Relaxed crystal structures

K5Pb3As3 (Pnma), relaxed in r2SCAN+rVV10:
{"group": "Pnma", "cell": {"a": 19.437, "b": 12.05, "c": 6.548}, "sites": [["K", "4a", 0, 0, 0], ["K", "4c", 0.1027, 0.25, 0.0468], ["K", "4c", 0.3789, 0.25, 0.2381], ["K", "8d", 0.1784, 0.5464, 0.2689], ["Pb", "4c", 0.195, 0.25, 0.5592], ["Pb", "8d", 0.0447, 0.1169, 0.5185], ["As", "4c", 0.4563, 0.25, 0.7409], ["As", "8d", 0.153, 0.0513, 0.7639]]}

K3AsTe4 (Pnma), relaxed in r2SCAN+rVV10:
{"group": "Pnma", "cell": {"a": 9.939, "b": 11.652, "c": 10.628}, "sites": [["K", "8d", 0.0756, 0.9536, 0.1865], ["K", "4c", 0.1454, 0.25, 0.4105], ["As", "4c", 0.225, 0.25, 0.9691], ["Te", "8d", 0.3634, 0.0644, 0.0226], ["Te", "4c", 1.0063, 0.25, 0.1023], ["Te", "4c", 0.1616, 0.25, 0.7364]]}

KAs2Te (P21/m), relaxed in r2SCAN+rVV10:
{"group": "P2_1/m", "cell": {"a": 7.02, "b": 7.064, "c": 10.239, "beta": 91.05}, "sites": [["K", "2e", 0.2824, 0.25, 0.5036], ["K", "2e", 0.474, 0.25, 0.123], ["As", "4f", 0.8768, -0.0085, 0.0822], ["As", "2e", 0.0068, 0.25, 0.2167], ["As", "2e", 0.9928, 0.25, 0.7677], ["Te", "2e", 0.7826, 0.25, 0.4137], ["Te", "2e", 0.6265, 0.25, 0.7812]]}

KAs2Te (P21/m), relaxed in r2SCANh:
{"group": "P2_1/m", "cell": {"a": 7.137, "b": 7.096, "c": 10.375, "beta": 90.89}, "sites": [["K", "2e", 0.2792, 0.25, 0.5084], ["K", "2e", 0.4761, 0.25, 0.1222], ["As", "4f", 0.8813, -0.0081, 0.0828], ["As", "2e", 0.0091, 0.25, 0.2143], ["As", "2e", 0.9892, 0.25, 0.7718], ["Te", "2e", 0.7865, 0.25, 0.4068], ["Te", "2e", 0.6302, 0.25, 0.7845]]}

K2SbAs3Te2 (P21/m), relaxed in r2SCAN+rVV10:
{"group": "P2_1/m", "cell": {"a": 7.034, "b": 7.243, "c": 10.414, "beta": 91.57}, "sites": [["K", "2e", 0.2935, 0.25, 0.4862], ["K", "2e", 0.4745, 0.25, 0.1153], ["As", "4f", 0.8728, -0.0034, 0.0766], ["As", "2e", 0.0042, 0.25, 0.207], ["Sb", "2e", 0.9962, 0.25, 0.7535], ["Te", "2e", 0.7886, 0.25, 0.4038], ["Te", "2e", 0.6081, 0.25, 0.7715]]}

KAs2Te (Pnma), relaxed in r2SCAN+rVV10:
{"group": "Pnma", "cell": {"a": 20.898, "b": 7.089, "c": 7.083}, "sites": [["K", "4c", 0.2664, 0.25, 0.2104], ["K", "4c", 0.0662, 0.25, 0.4676], ["As", "8d", 0.0418, 0.9882, 0.8792], ["As", "4c", 0.1075, 0.25, 0.0004], ["As", "4c", 0.8883, 0.25, 0.972], ["Te", "4c", 0.201, 0.25, 0.7624], ["Te", "4c", 0.9066, 0.25, 0.6132]]}

KAs2Te (Pnma), no spin, relaxed in r2SCAN+rVV10:
{"group": "Pnma", "cell": {"a": 41.436, "b": 7.076, "c": 7.043}, "sites": [["K", "4c", 0.2575, 0.25, 0.1978], ["K", "4c", 0.1537, 0.25, 0.4601], ["K", "4c", 0.0013, 0.25, 0.2807], ["K", "4c", 0.0906, 0.75, 0.5205], ["As", "8d", 0.1445, 0.9908, 0.8706], ["As", "8d", 0.1031, 0.0106, 0.1171], ["As", "4c", 0.1783, 0.25, 0.9919], ["As", "4c", 0.1802, 0.75, 0.0132], ["As", "4c", 0.0704, 0.75, 0.9903], ["As", "4c", 0.0663, 0.25, 0.9853], ["Te", "4c", 0.2244, 0.25, 0.7463], ["Te", "4c", 0.1716, 0.75, 0.3741], ["Te", "4c", 0.0211, 0.75, 0.2152], ["Te", "4c", 0.0696, 0.25, 0.6194]]}

KAs2Te (Pnma), relaxed in r2SCAN+rVV10:
{"group": "Pnma", "cell": {"a": 41.396, "b": 7.077, "c": 7.041}, "sites": [["K", "4c", 0.2573, 0.25, 0.1998], ["K", "4c", 0.1538, 0.25, 0.4609], ["K", "4c", 0.0013, 0.25, 0.2808], ["K", "4c", 0.0905, 0.75, 0.5216], ["As", "8d", 0.1447, 0.9908, 0.8718], ["As", "8d", 0.1033, 0.0108, 0.1182], ["As", "4c", 0.1786, 0.25, 0.9922], ["As", "4c", 0.1804, 0.75, 0.0152], ["As", "4c", 0.0706, 0.75, 0.9909], ["As", "4c", 0.0664, 0.25, 0.9865], ["Te", "4c", 0.2247, 0.25, 0.7459], ["Te", "4c", 0.1715, 0.75, 0.376], ["Te", "4c", 0.0211, 0.75, 0.2147], ["Te", "4c", 0.0696, 0.25, 0.6205]]}

KAs2Te (C2/m), relaxed in r2SCAN+rVV10:
{"group": "C2/m", "cell": {"a": 21.144, "b": 6.996, "c": 6.901, "beta": 92.82}, "sites": [["K", "4i", 0.2522, 0, 0.2882], ["K", "4i", 0.0822, 0, 0.4652], ["As", "8j", 0.0355, 0.2492, 0.8641], ["As", "4i", 0.1051, 0, 0.0067], ["As", "4i", 0.1121, 0.5, -0.0396], ["Te", "4i", 0.2051, 0, 0.7988], ["Te", "4i", 0.1225, 0.5, 0.3341]]}

KAs2Te (C2/c), relaxed in r2SCAN+rVV10:
{"group": "C2/c", "cell": {"a": 9.998, "b": 10.015, "c": 20.267, "beta": 95.84}, "sites": [["K", "4e", 0, 0.3289, 0.25], ["K", "4e", 0, 0.7485, 0.25], ["K", "8f", 0.1294, 0.3569, 0.0635], ["As", "8f", 0.694, 0.1907, 0.042], ["As", "8f", 0.9521, 0.9338, 0.0423], ["As", "8f", 0.9003, 0.1279, 0.1104], ["As", "8f", 0.1523, 0.8751, 0.1175], ["Te", "8f", 0.7868, 0.0377, 0.2097], ["Te", "8f", 0.3418, 0.0483, 0.1094]]}

K2SbAs3Te2 (P-1), relaxed in r2SCAN+rVV10:
{"group": "P-1", "cell": {"a": 7.146, "b": 7.34, "c": 10.161, "alpha": 78.18, "beta": 88.07, "gamma": 89.97}, "sites": [["K", "2i", 0.0172, 0.2083, 0.1327], ["K", "2i", 0.2181, 0.329, 0.5125], ["As", "2i", 0.3781, 0.5091, 0.9182], ["As", "2i", 0.3797, 0.0392, 0.9161], ["As", "2i", 0.4811, 0.6823, 0.231], ["Sb", "2i", 0.4869, 0.1838, 0.2426], ["Te", "2i", 0.1219, 0.6812, 0.2073], ["Te", "2i", 0.2557, 0.8251, 0.5625]]}

K2SbAs3Te2 (P-1), relaxed in r2SCAN:
{"group": "P-1", "cell": {"a": 7.284, "b": 7.38, "c": 10.335, "alpha": 78.84, "beta": 88.3, "gamma": 90.17}, "sites": [["K", "2i", 0.0155, 0.2114, 0.1295], ["K", "2i", 0.2184, 0.3274, 0.514], ["As", "2i", 0.3818, 0.5083, 0.9181], ["As", "2i", 0.3832, 0.0375, 0.9167], ["As", "2i", 0.4814, 0.6862, 0.2276], ["Sb", "2i", 0.4868, 0.1872, 0.2391], ["Te", "2i", 0.1283, 0.6804, 0.2083], ["Te", "2i", 0.258, 0.8224, 0.5705]]}

K2SbAs3Te2 (P-1), relaxed in r2SCAN+rVV10:
{"group": "P-1", "cell": {"a": 7.057, "b": 7.283, "c": 10.306, "alpha": 82.88, "beta": 88.53, "gamma": 89.05}, "sites": [["K", "2i", 0.0274, 0.2225, 0.1193], ["K", "2i", 0.2072, 0.2968, 0.4835], ["As", "2i", 0.373, 0.5132, 0.9219], ["As", "2i", 0.3734, 0.019, 0.9212], ["Sb", "2i", 0.4934, 0.7055, 0.2488], ["As", "2i", 0.4982, 0.2141, 0.2128], ["Te", "2i", 0.1066, 0.7002, 0.2264], ["Te", "2i", 0.2798, 0.797, 0.5912]]}

K2SbAs3Te2 (P1), relaxed in r2SCAN+rVV10:
{"group": "P1", "cell": {"a": 7.121, "b": 7.328, "c": 10.224, "alpha": 79.98, "beta": 88.48, "gamma": 89.44}, "sites": [["K", "1a", 0.017, 0.215, 0.131], ["K", "1a", 0.9705, 0.7895, 0.8756], ["K", "1a", 0.2059, 0.3266, 0.5024], ["K", "1a", 0.7782, 0.6901, 0.5038], ["As", "1a", 0.6204, 0.491, 0.0855], ["As", "1a", 0.6229, 0.957, 0.0872], ["As", "1a", 0.4897, 0.6877, 0.2385], ["As", "1a", 0.3724, 0.5156, 0.9242], ["As", "1a", 0.3765, 0.0172, 0.9234], ["As", "1a", 0.4992, 0.796, 0.7832], ["Sb", "1a", 0.4878, 0.1895, 0.2401], ["Sb", "1a", 0.5199, 0.3061, 0.7596], ["Te", "1a", 0.1282, 0.6931, 0.2198], ["Te", "1a", 0.747, 0.1857, 0.4332], ["Te", "1a", 0.9008, 0.3161, 0.7918], ["Te", "1a", 0.2746, 0.8175, 0.5867]]}
